Relaxed structures from a DFT study of F on O's site in amorphous InGaZnO4 of low density (5.53 g/cm³)

They can include metastable forms and reference structures, such as a clean host or a free molecule. Learned potentials proposed many of the starting structures, and made any amorphous part.

A periodic cell (1 F, 24 Ga, 24 In, 95 O and 24 Zn atoms, charge +1), relaxed in r2SCAN:
168
Lattice="13.1425 0 0 0 13.1425 0 0 0 13.1425" pbc="T T T"
O 3.721 0.076 0.062
Zn 5.346 4.403 0.121
Zn 10.005 7.153 0.24
Zn 7.557 2.084 0.257
O 5.393 10.736 0.289
O 11.28 1.046 0.397
O 11.887 7.444 0.379
O 3.554 5.105 0.618
O 11.321 4.25 0.78
Ga 6.61 12.094 0.827
Ga 8.36 9.63 0.973
In 11.774 9.758 1.128
O 6.973 8.37 1.194
Zn 2.394 3.568 1.271
In 12.83 5.647 1.256
O 4.041 7.851 1.26
Ga 2.175 8.373 1.279
O 2.817 10.16 1.289
O 0.938 13.046 1.302
O 6.175 5.441 1.496
Ga 5.285 9.244 1.452
O 8.055 11.293 1.493
Ga 12.304 0.301 1.695
O 9.936 8.953 1.68
In 9.469 4.146 1.793
O 9.054 6.22 1.766
Zn 3.934 0.599 1.919
Ga 4.47 6.155 1.982
O 8.115 2.407 2.098
O 11.803 11.677 2.134
O 5.906 0.02 2.227
O 3.735 2.457 2.243
Ga 7.247 6.779 2.209
O 0.419 9.356 2.204
In 1.561 11.35 2.374
O 0.967 4.219 2.473
O 1.466 6.965 2.537
O 11.912 6.732 3.023
O 12.245 1.562 3.065
O 5.612 9.884 3.15
In 10.012 7.72 3.323
O 3.634 5.129 3.388
O 5.431 6.968 3.449
O 3.334 12.459 3.357
In 6.966 1.536 3.51
Ga 0.151 7.958 3.452
O 10.222 3.976 3.727
Ga 3.921 3.321 3.812
O 7.967 7.503 3.798
Ga 1.63 5.379 3.873
In 5.309 11.757 3.859
In 10.47 1.936 4.128
In 0.237 2.864 4.203
O 11.059 9.46 4.204
O 0.769 11.724 4.215
In 11.864 11.36 4.27
Zn 11.408 5.349 4.506
Zn 6.239 8.568 4.466
O 5.545 2.882 4.61
O 2.316 3.364 4.779
Ga 4.165 6.514 4.806
O 6.176 0.223 4.907
O 0.05 4.827 4.891
O 10.811 13.055 4.865
O 8.592 1.589 5.018
O 2.365 6.463 5.18
O 0.231 8.233 5.248
In 2.28 12.852 5.169
O 10.322 6.822 5.314
Zn 8.376 6.612 5.556
O 4.54 8.2 5.607
O 0.894 1.237 5.786
O 11.662 2.46 5.831
O 5.258 10.935 5.809
Zn 9.129 12.904 5.866
O 3.57 1.273 5.995
In 11.463 8.524 6.007
O 7.971 11.464 5.972
Ga 5.375 1.342 6.109
Zn 6.096 4.163 6.077
O 4.936 5.582 6.215
O 7.943 4.865 6.342
O 7.303 8.108 6.286
Ga 2.234 2.461 6.413
Zn 8.523 2.924 6.375
Zn 1.492 7.437 6.549
In 12.114 0.466 6.634
In 3.713 9.821 6.603
O 12.312 11.417 6.595
O 2.618 11.591 6.712
Zn 8.108 9.746 6.905
Ga 6.43 11.807 6.926
O 6.542 2.49 7.124
In 5.674 7.231 7.274
O 9.953 9.417 7.292
Zn 0.902 10.876 7.359
Zn 11.662 3.377 7.503
O 1.915 9.149 7.537
O 5.56 0.129 7.637
O 10.134 13.049 7.607
O 9.602 3.23 7.96
O 2.187 3.275 7.976
O 11.977 8.045 7.967
Zn 10.833 11.191 7.984
O 4.644 8.729 8.29
O 7.003 10.709 8.331
O 1.487 6.713 8.41
O 12.167 1.489 8.543
In 8.261 5.024 8.454
O 12.468 4.673 8.562
Ga 6.264 1.423 8.748
Zn 1.29 4.822 8.745
Ga 10.259 8.135 8.66
O 6.587 6.234 8.828
O 9.879 6.302 8.811
O 0.984 11.878 9.025
In 9.84 1.423 9.052
Ga 0.115 7.655 9.175
In 2.798 8.68 9.49
O 7.784 0.91 9.552
O 5.065 2.57 9.598
Zn 3.089 2.738 9.631
Ga 11.331 5.456 9.749
In 5.759 9.898 9.68
O 11.381 10.658 9.714
In 2.838 12.305 9.828
Ga 0.093 1.199 10.014
O 9.364 8.873 10.032
O 3.85 10.504 10.103
O 2.006 1.15 10.211
O 7.708 4.03 10.249
O 0.837 8.964 10.28
F 4.731 0.03 10.446
Zn 5.503 6.728 10.411
O 2.237 4.334 10.517
O 12.226 6.88 10.488
O 3.652 7.23 10.627
In 0.097 10.968 10.72
Ga 5.972 3.661 10.751
O 10.483 4.367 10.912
O 6.467 8.401 10.886
O 10.019 1.388 11.096
O 12.794 2.695 11.088
Zn 8.309 0.08 11.231
Ga 8.199 8.086 11.245
Ga 10.248 10.206 11.166
O 12.853 13.052 11.329
O 5.238 5.149 11.45
Ga 8.813 4.713 11.572
O 9.556 11.837 11.63
O 2.009 11.644 11.745
Ga 1.055 3.624 11.768
In 2.715 6.083 12.042
O 8.734 6.492 11.98
Zn 13.02 7.914 12.009
Zn 11.005 13.018 12.016
Zn 5.105 0.93 12.202
O 11.921 10.016 12.216
O 5.896 2.711 12.419
In 11.059 2.835 12.357
O 9.048 9.208 12.445
In 1.633 0.448 12.544
O 6.979 0.271 12.681
O 0.836 5.183 12.692
O 1.653 7.806 12.787
O 1.887 2.463 12.915
Zn 3.551 11.167 12.859
O 8.844 3.504 12.953

A periodic cell (1 F, 24 Ga, 24 In, 95 O and 24 Zn atoms, charge +1), relaxed in HSE06:
168
Lattice="13.1425 0 0 0 13.1425 0 0 0 13.1425" pbc="T T T"
O 3.71 0.082 0.08
Zn 5.356 4.433 0.102
Zn 10.019 7.13 0.244
Zn 7.546 2.097 0.265
O 5.391 10.742 0.324
O 11.29 1.058 0.39
O 11.896 7.4 0.36
O 3.565 5.126 0.605
O 11.314 4.23 0.777
Ga 6.614 12.098 0.851
Ga 8.374 9.637 0.976
In 11.75 9.818 1.129
In 12.809 5.629 1.228
O 6.995 8.374 1.205
Zn 2.397 3.584 1.256
O 4.074 7.861 1.263
Ga 2.215 8.349 1.272
O 2.777 10.145 1.313
O 0.9 13.009 1.295
O 6.181 5.454 1.497
Ga 5.318 9.244 1.471
O 8.06 11.292 1.498
Ga 12.284 0.314 1.708
O 9.952 8.947 1.668
In 9.472 4.132 1.791
O 9.065 6.201 1.763
Zn 3.934 0.601 1.938
Ga 4.483 6.16 1.985
O 8.083 2.43 2.106
O 11.728 11.712 2.146
O 5.905 0.019 2.243
O 3.715 2.46 2.245
Ga 7.273 6.773 2.195
O 0.338 9.407 2.231
In 1.534 11.338 2.383
O 0.969 4.264 2.451
O 1.493 7.034 2.55
O 11.914 6.75 3.009
O 12.25 1.585 3.072
O 5.632 9.902 3.16
In 10.02 7.74 3.325
O 3.627 5.134 3.38
Ga 0.141 7.982 3.437
O 3.325 12.447 3.362
In 6.97 1.541 3.52
O 5.425 6.965 3.457
O 10.233 3.961 3.712
Ga 3.914 3.329 3.803
O 7.982 7.487 3.782
Ga 1.627 5.406 3.85
In 5.296 11.761 3.876
In 10.489 1.944 4.159
In 0.247 2.876 4.2
O 0.729 11.763 4.19
O 10.998 9.488 4.25
In 11.842 11.363 4.268
Zn 11.411 5.355 4.474
Zn 6.242 8.558 4.459
O 5.533 2.882 4.602
O 2.312 3.342 4.768
Ga 4.159 6.522 4.807
O 6.177 0.229 4.897
O 0.055 4.83 4.859
O 10.819 13.064 4.874
O 8.602 1.598 5.013
O 2.362 6.466 5.169
O 0.202 8.237 5.237
In 2.257 12.852 5.151
O 10.325 6.823 5.297
Zn 8.38 6.604 5.545
O 4.539 8.204 5.605
O 0.896 1.235 5.782
O 11.68 2.46 5.84
O 5.25 10.947 5.819
Zn 9.135 12.905 5.869
O 3.567 1.251 5.994
In 11.448 8.51 6.011
O 7.972 11.471 5.992
Ga 5.368 1.328 6.106
Zn 6.086 4.164 6.071
O 4.938 5.594 6.208
O 7.304 8.103 6.272
Ga 2.24 2.446 6.402
Zn 8.506 2.92 6.388
O 7.937 4.863 6.356
Zn 1.478 7.439 6.537
In 12.118 0.467 6.635
In 3.717 9.812 6.599
O 12.322 11.441 6.606
O 2.597 11.547 6.632
Zn 8.116 9.743 6.903
Ga 6.43 11.794 6.938
O 6.527 2.485 7.112
In 5.681 7.233 7.258
O 9.955 9.404 7.309
Zn 0.914 10.87 7.36
Zn 11.652 3.351 7.534
O 1.933 9.135 7.54
O 5.577 0.128 7.634
O 10.14 13.054 7.613
O 9.594 3.212 7.972
O 2.207 3.273 7.956
O 11.98 8.05 7.966
Zn 10.851 11.191 7.989
O 4.646 8.712 8.282
O 6.988 10.69 8.335
O 1.471 6.703 8.394
O 12.178 1.47 8.546
In 8.262 5.038 8.457
O 12.466 4.658 8.574
Ga 6.271 1.425 8.737
Zn 1.294 4.813 8.732
Ga 10.271 8.131 8.672
O 6.586 6.235 8.804
O 9.883 6.297 8.81
O 1.024 11.837 9.042
In 9.832 1.409 9.053
Ga 0.12 7.655 9.169
In 2.799 8.676 9.483
O 7.783 0.913 9.553
O 5.081 2.564 9.599
Zn 3.092 2.73 9.616
In 5.749 9.876 9.668
O 11.393 10.66 9.724
Ga 11.337 5.456 9.752
In 2.837 12.292 9.88
Ga 0.098 1.198 10.021
O 9.393 8.86 10.053
O 3.852 10.493 10.073
O 2.005 1.141 10.208
O 7.715 4.053 10.249
O 0.845 8.956 10.279
Zn 5.497 6.727 10.393
F 4.721 0.021 10.467
O 2.236 4.318 10.516
O 12.233 6.88 10.477
O 3.635 7.216 10.612
Ga 5.986 3.654 10.748
In 0.103 10.958 10.718
O 10.494 4.384 10.931
O 6.479 8.398 10.867
O 10.023 1.395 11.084
O 12.794 2.686 11.095
Zn 8.304 0.077 11.236
Ga 10.253 10.213 11.168
Ga 8.206 8.096 11.255
O 12.867 13.04 11.322
O 5.256 5.145 11.43
Ga 8.82 4.721 11.576
O 9.569 11.847 11.614
Ga 1.061 3.608 11.764
O 2.012 11.642 11.77
In 2.708 6.076 12.03
O 8.736 6.499 11.981
Zn 13.027 7.904 12.013
Zn 11.015 13.032 12.008
Zn 5.107 0.926 12.219
O 11.92 10.023 12.227
In 11.057 2.834 12.349
O 5.895 2.717 12.417
O 9.032 9.238 12.441
In 1.62 0.438 12.564
O 6.979 0.269 12.698
O 0.851 5.164 12.693
O 1.667 7.789 12.791
O 1.867 2.446 12.921
Zn 3.542 11.176 12.917
O 8.843 3.509 12.953

A periodic cell (1 F, 24 Ga, 24 In, 95 O and 24 Zn atoms, charge -1), relaxed in r2SCAN:
168
Lattice="13.1425 0 0 0 13.1425 0 0 0 13.1425" pbc="T T T"
O 3.724 0.093 0.019
Zn 5.313 4.616 0.033
Zn 7.538 2.078 0.057
O 1.21 7.509 0.212
O 11.637 7.464 0.339
O 5.299 10.744 0.33
O 11.205 1.035 0.424
O 11.376 4.197 0.714
O 3.537 5.175 0.691
Ga 6.523 12.15 0.695
Ga 8.369 9.661 0.834
In 12.774 5.769 1.085
O 6.969 8.404 1.125
In 11.694 9.833 1.23
O 8.011 11.351 1.241
O 0.976 13.075 1.234
Zn 2.389 3.608 1.252
O 2.719 10.213 1.275
O 3.998 7.893 1.4
O 9.115 6.206 1.49
Ga 2.122 8.439 1.506
Ga 5.292 9.244 1.465
Ga 12.345 0.342 1.64
O 6.073 5.549 1.569
In 9.518 4.09 1.676
Zn 3.865 0.649 1.868
Ga 7.373 6.766 1.943
O 9.831 9.276 1.924
O 8.02 2.489 1.961
O 5.885 0.062 2.142
O 3.713 2.492 2.225
Ga 4.398 6.208 2.216
O 0.377 9.422 2.234
O 11.959 11.746 2.26
O 0.978 4.477 2.366
In 1.537 11.436 2.433
O 11.99 6.775 2.945
O 1.661 7.303 3.019
O 12.343 1.572 3.053
In 10.037 7.641 3.123
O 5.695 9.888 3.169
O 3.304 12.529 3.334
In 6.986 1.578 3.419
O 3.505 5.08 3.474
O 10.348 3.946 3.616
O 7.967 7.32 3.614
Ga 0.047 8.145 3.595
In 5.279 11.807 3.705
Ga 3.828 3.289 3.839
O 5.169 7.019 3.752
In 0.252 3.099 3.924
Ga 1.683 5.639 3.949
O 11.421 9.345 4.116
In 10.607 1.922 4.199
Zn 11.459 5.398 4.416
In 12.044 11.334 4.379
O 0.997 11.49 4.417
Zn 6.216 8.515 4.466
O 5.515 2.925 4.609
O 2.194 3.085 4.727
O 6.231 0.256 4.81
O 0.113 4.952 4.843
O 8.668 1.566 4.943
O 10.881 13.008 4.914
O 10.307 6.831 5.17
Ga 4.179 6.698 5.267
Zn 8.357 6.526 5.394
O 0.22 8.078 5.421
In 2.552 12.616 5.407
O 2.448 6.295 5.564
O 4.743 11.341 5.686
O 11.879 2.453 5.808
Zn 9.148 12.86 5.863
O 3.64 1.248 5.997
Ga 5.435 1.376 6.044
Zn 6.122 4.213 6.04
O 4.604 8.406 6.022
In 11.434 8.457 6.019
O 7.887 11.471 6.001
O 1.016 0.834 6.098
O 7.369 8.078 6.087
Zn 8.539 2.86 6.35
O 8.036 4.819 6.282
Ga 2.143 2.272 6.405
O 5.219 5.745 6.477
O 12.307 11.307 6.632
In 12.185 0.398 6.689
Zn 1.572 7.535 6.712
Ga 6.24 11.786 6.734
Zn 8.055 9.717 6.826
O 6.61 2.508 7.069
O 9.91 9.393 7.236
In 3.952 10.012 7.213
O 2.673 11.786 7.324
In 5.947 7.444 7.527
Zn 0.869 10.868 7.496
O 5.65 0.158 7.582
Zn 11.775 3.29 7.554
O 10.125 12.956 7.62
O 1.972 9.225 7.66
O 6.25 10.22 7.829
O 9.684 3.151 7.9
O 2.228 3.267 7.878
O 12.054 8.236 8.018
Zn 10.855 11.133 8.046
In 8.525 5.026 8.35
O 12.119 1.45 8.543
O 12.601 4.637 8.569
O 10.157 6.297 8.636
O 1.505 6.789 8.63
Ga 6.322 1.465 8.704
Zn 1.419 4.843 8.716
Ga 10.322 8.178 8.671
O 7.4 6.727 8.901
O 4.483 7.687 8.877
In 9.806 1.341 9.082
O 0.641 12.057 9.088
Ga 0.09 7.739 9.289
O 3.936 10.467 9.446
O 5.092 2.615 9.516
Zn 3.099 2.66 9.521
In 2.759 12.269 9.507
O 7.777 0.84 9.551
In 2.789 8.595 9.645
Ga 11.467 5.457 9.729
O 11.331 10.457 9.762
O 9.237 8.841 9.934
Ga 0.066 0.999 9.971
O 7.689 3.997 10.043
In 6.084 10.542 10.045
O 1.988 1.096 10.139
F 4.559 0.102 10.361
O 2.362 4.287 10.457
Ga 7.911 7.673 10.491
O 0.816 8.996 10.464
Ga 5.936 3.793 10.647
O 12.164 6.947 10.553
Zn 5.123 7.136 10.67
O 10.524 4.363 10.815
In 0.024 10.994 10.805
O 6.405 8.589 10.875
Zn 7.714 12.487 10.901
O 10.18 1.46 11.047
O 12.889 2.589 11.019
Ga 10.128 10.104 11.194
O 5.349 5.352 11.341
Ga 8.807 4.613 11.404
O 3.398 7.69 11.404
O 9.456 11.801 11.46
O 12.804 13.021 11.457
Ga 1.165 3.522 11.638
O 2.121 11.604 11.55
O 8.595 6.408 11.665
Zn 10.781 13.04 12.034
Zn 5.024 1.044 12.086
Zn 12.886 8.096 12.11
In 11.178 2.832 12.265
O 5.827 2.861 12.326
In 2.485 6.145 12.278
O 11.915 10.049 12.315
In 1.681 0.42 12.433
O 6.858 0.312 12.539
O 0.719 5.058 12.53
O 9.191 9.052 12.455
O 8.838 3.49 12.838
O 1.967 2.446 12.888
Zn 9.844 7.213 12.936
Zn 3.493 11.185 12.868

A periodic cell (1 F, 24 Ga, 24 In, 95 O and 24 Zn atoms, charge -1), relaxed in HSE06:
168
Lattice="13.1425 0 0 0 13.1425 0 0 0 13.1425" pbc="T T T"
O 3.714 0.103 0.036
Zn 5.333 4.645 0.017
Zn 7.521 2.088 0.073
O 1.215 7.569 0.225
O 11.637 7.391 0.301
O 11.203 1.033 0.416
O 5.302 10.748 0.355
O 11.378 4.16 0.728
O 3.559 5.201 0.683
Ga 6.531 12.146 0.714
Ga 8.386 9.662 0.846
In 12.746 5.747 1.058
O 6.984 8.414 1.149
Zn 2.424 3.619 1.214
In 11.697 9.9 1.247
O 0.951 13.065 1.231
O 2.712 10.235 1.312
O 8.018 11.345 1.254
O 4 7.912 1.419
O 9.114 6.186 1.494
Ga 2.118 8.471 1.534
Ga 5.307 9.251 1.483
Ga 12.328 0.35 1.645
O 6.077 5.569 1.568
In 9.52 4.08 1.68
Zn 3.887 0.657 1.883
O 9.864 9.261 1.913
O 8.003 2.507 1.974
Ga 7.386 6.768 1.951
O 5.893 0.057 2.159
O 3.724 2.505 2.208
Ga 4.41 6.222 2.219
O 0.994 4.51 2.306
O 0.352 9.454 2.25
O 11.916 11.775 2.281
In 1.548 11.467 2.449
O 11.983 6.789 2.934
O 1.65 7.341 3.029
O 12.343 1.589 3.052
In 10.042 7.641 3.121
O 5.696 9.907 3.18
In 7.004 1.58 3.432
O 3.307 12.539 3.356
O 3.494 5.086 3.455
O 10.366 3.931 3.605
O 7.991 7.315 3.612
Ga 0.024 8.162 3.592
In 5.276 11.818 3.72
In 0.289 3.127 3.8
Ga 3.83 3.298 3.82
O 5.17 7.014 3.762
Ga 1.686 5.67 3.927
O 11.409 9.364 4.144
In 10.637 1.932 4.239
Zn 11.465 5.4 4.4
In 12.045 11.341 4.392
O 0.987 11.514 4.41
Zn 6.185 8.531 4.487
O 5.508 2.931 4.598
O 2.186 3.041 4.67
O 6.237 0.268 4.804
O 0.127 4.929 4.778
O 8.687 1.575 4.94
O 10.898 13.012 4.921
O 10.314 6.831 5.164
Ga 4.179 6.704 5.275
Zn 8.363 6.534 5.397
O 0.194 8.061 5.414
In 2.538 12.624 5.415
O 2.448 6.302 5.542
O 4.773 11.333 5.688
O 11.852 2.428 5.861
Zn 9.166 12.858 5.866
O 3.635 1.247 5.982
Ga 5.427 1.371 6.037
Zn 6.119 4.214 6.034
O 4.608 8.408 6.024
In 11.422 8.446 6.023
O 7.896 11.476 6.014
O 1.014 0.822 6.113
O 7.359 8.077 6.091
O 8.033 4.822 6.295
Ga 2.128 2.27 6.367
Zn 8.53 2.859 6.357
O 5.213 5.745 6.475
O 12.315 11.318 6.635
In 12.189 0.398 6.703
Zn 1.559 7.527 6.699
Ga 6.251 11.783 6.745
Zn 8.059 9.715 6.823
O 6.597 2.506 7.057
O 9.91 9.375 7.247
In 3.961 10.018 7.206
O 2.685 11.776 7.303
In 5.944 7.431 7.523
Zn 0.884 10.839 7.486
O 5.661 0.162 7.57
Zn 11.756 3.269 7.592
O 2.002 9.208 7.635
O 10.133 12.95 7.632
O 2.235 3.271 7.827
O 6.25 10.223 7.834
O 9.661 3.136 7.922
O 12.046 8.23 8.018
Zn 10.876 11.121 8.056
In 8.521 5.019 8.355
O 12.123 1.426 8.565
O 12.588 4.626 8.584
O 10.149 6.282 8.644
O 1.487 6.786 8.61
Ga 6.324 1.465 8.692
Zn 1.415 4.832 8.703
Ga 10.322 8.161 8.677
O 7.401 6.719 8.885
O 4.481 7.678 8.858
In 9.792 1.324 9.079
O 0.675 11.952 9.095
Ga 0.087 7.735 9.287
O 3.924 10.454 9.434
O 7.772 0.837 9.544
Zn 3.084 2.641 9.476
O 5.097 2.603 9.512
In 2.737 12.242 9.517
In 2.786 8.581 9.615
Ga 11.462 5.454 9.74
O 11.327 10.456 9.788
O 9.248 8.815 9.949
Ga 0.049 1.052 10.013
O 7.69 4.003 10.046
In 6.07 10.526 10.042
O 1.962 1.078 10.119
F 4.524 0.095 10.371
O 2.351 4.242 10.413
O 12.16 6.948 10.54
Ga 7.905 7.657 10.477
O 0.823 8.986 10.452
Ga 5.937 3.778 10.644
Zn 5.112 7.122 10.647
O 10.525 4.377 10.844
In 0.028 10.98 10.814
O 6.403 8.573 10.853
Zn 7.7 12.478 10.906
O 10.207 1.462 11.025
O 12.885 2.619 11.053
Ga 10.117 10.104 11.198
O 5.375 5.345 11.325
Ga 8.804 4.61 11.411
O 3.391 7.681 11.37
O 12.812 13.017 11.445
O 9.45 11.796 11.466
Ga 1.184 3.543 11.634
O 2.117 11.612 11.575
O 8.579 6.401 11.66
Zn 10.782 13.04 12.022
Zn 5.024 1.031 12.089
Zn 12.873 8.103 12.116
In 11.163 2.825 12.269
O 5.826 2.861 12.324
In 2.483 6.22 12.346
O 11.929 10.049 12.341
In 1.679 0.415 12.439
O 0.762 5.084 12.531
O 9.2 9.057 12.469
O 6.852 0.306 12.559
O 8.84 3.487 12.844
O 1.954 2.439 12.876
Zn 9.834 7.208 12.931
Zn 3.491 11.197 12.897

A periodic cell (24 Ga, 24 In, 96 O and 24 Zn atoms), relaxed in r2SCAN:
168
Lattice="13.1425 0 0 0 13.1425 0 0 0 13.1425" pbc="T T T"
Zn 5.284 4.558 0.031
O 1.372 7.654 0.017
O 3.721 0.084 0.096
Zn 7.433 2.141 0.241
O 11.725 7.339 0.339
O 5.369 10.752 0.327
O 11.258 1.006 0.394
O 11.312 4.108 0.746
O 3.526 5.157 0.662
Ga 8.382 9.606 0.732
Ga 6.589 12.123 0.82
O 6.985 8.388 1.124
In 12.704 5.62 1.177
In 11.71 9.877 1.184
O 0.935 13.026 1.249
Zn 2.342 3.604 1.281
O 4.062 7.891 1.327
O 2.794 10.196 1.342
O 8.081 11.274 1.252
Ga 2.198 8.413 1.431
O 6.091 5.538 1.537
O 9.114 6.2 1.529
Ga 5.332 9.259 1.477
Ga 12.333 0.363 1.7
In 9.464 4.101 1.717
O 9.882 9.124 1.724
Zn 3.935 0.64 1.929
Ga 7.376 6.762 1.968
O 8.026 2.491 2.063
O 5.92 0.035 2.24
O 3.65 2.468 2.239
Ga 4.429 6.226 2.162
O 0.361 9.439 2.216
O 11.799 11.768 2.189
O 0.943 4.39 2.448
In 1.539 11.395 2.413
O 1.66 7.216 2.876
O 11.975 6.761 2.975
O 12.303 1.623 3.074
In 10.037 7.691 3.166
O 5.692 9.914 3.173
O 3.542 5.141 3.419
O 3.332 12.495 3.368
In 6.94 1.631 3.539
Ga 0.11 8.074 3.485
O 7.97 7.35 3.636
O 10.25 4.016 3.661
O 5.193 7.064 3.717
Ga 3.903 3.361 3.783
In 5.317 11.809 3.847
Ga 1.667 5.528 3.903
O 11.213 9.422 4.11
In 10.525 1.996 4.16
In 0.282 2.946 4.218
In 11.891 11.377 4.302
O 0.796 11.749 4.272
O 5.573 3.042 4.469
Zn 11.449 5.374 4.452
Zn 6.245 8.548 4.46
O 2.321 3.3 4.787
O 6.172 0.292 4.923
O 0.089 4.91 4.897
O 10.848 13.086 4.887
O 8.636 1.601 4.977
Ga 4.153 6.668 5.18
O 10.328 6.849 5.196
In 2.331 12.893 5.201
O 0.25 8.231 5.296
Zn 8.388 6.538 5.403
O 2.405 6.316 5.464
O 0.932 1.233 5.843
O 11.732 2.505 5.837
O 5.125 11.057 5.786
Zn 9.129 12.929 5.841
O 7.982 11.457 5.926
Zn 6.095 4.201 6.011
In 11.47 8.499 5.958
O 3.652 1.289 6.066
O 7.373 8.116 6.105
O 4.559 8.318 6.07
Ga 5.459 1.345 6.264
Ga 2.283 2.455 6.441
Zn 8.434 2.869 6.419
O 7.999 4.906 6.36
O 5.123 5.705 6.46
In 12.141 0.474 6.633
Zn 1.493 7.5 6.611
O 12.29 11.418 6.615
Zn 8.184 9.721 6.799
In 3.702 10.035 6.874
O 2.532 11.746 6.851
Ga 6.434 11.747 6.865
O 6.564 2.596 7.008
O 10.007 9.4 7.226
Zn 0.852 10.924 7.434
In 5.988 7.316 7.458
Zn 11.702 3.3 7.6
O 1.888 9.18 7.579
O 10.087 13.005 7.617
O 5.667 0.067 7.657
O 9.642 3.148 7.945
O 12.069 8.102 7.945
O 2.255 3.299 7.99
Zn 10.848 11.18 8.023
O 6.83 10.429 8.139
In 8.447 5.027 8.418
O 12.173 1.424 8.537
O 12.574 4.617 8.612
O 1.538 6.764 8.565
Ga 10.332 8.1 8.59
O 10.117 6.245 8.691
Zn 1.371 4.832 8.777
O 7.352 6.759 9.04
O 4.807 8.033 8.958
In 9.687 1.347 9.058
O 0.901 12.009 9.077
O 3.828 10.475 9.15
Ga 5.949 0.833 9.298
Ga 0.088 7.687 9.252
In 2.773 8.474 9.468
O 5.05 2.483 9.593
O 7.716 0.704 9.689
Zn 3.102 2.718 9.654
In 5.724 9.856 9.727
O 11.397 10.559 9.738
In 2.911 12.316 9.699
Ga 11.433 5.415 9.782
O 9.322 8.851 9.871
Ga 0.118 1.039 9.973
O 7.709 3.935 10.091
O 2.021 1.13 10.237
O 0.864 8.956 10.365
O 4.837 12.98 10.421
O 12.194 6.905 10.54
O 2.268 4.318 10.554
Ga 8.056 7.749 10.648
Ga 5.973 3.646 10.663
Zn 5.264 7.008 10.697
In 0.135 10.937 10.74
O 10.495 4.282 10.839
O 10.036 1.269 11.078
O 12.808 2.565 11.051
O 6.48 8.58 11.121
O 3.454 7.512 11.159
Ga 10.231 10.056 11.163
O 5.378 5.23 11.316
O 12.897 12.969 11.399
Zn 8.354 13.11 11.37
Ga 8.789 4.59 11.454
O 2.185 11.573 11.62
Ga 1.054 3.523 11.721
O 8.645 6.376 11.728
O 9.604 11.704 11.695
Zn 11.034 12.923 12.047
Zn 5.061 0.891 12.095
Zn 12.918 8.018 12.107
In 2.486 6.104 12.224
In 11.067 2.749 12.293
O 9.149 8.947 12.323
O 11.97 9.958 12.255
O 5.804 2.777 12.374
In 1.692 0.415 12.497
O 0.691 5.072 12.626
O 6.944 0.318 12.699
O 1.875 2.438 12.939
O 8.816 3.44 12.868
Zn 9.906 7.177 13.03
Zn 3.551 11.203 12.951
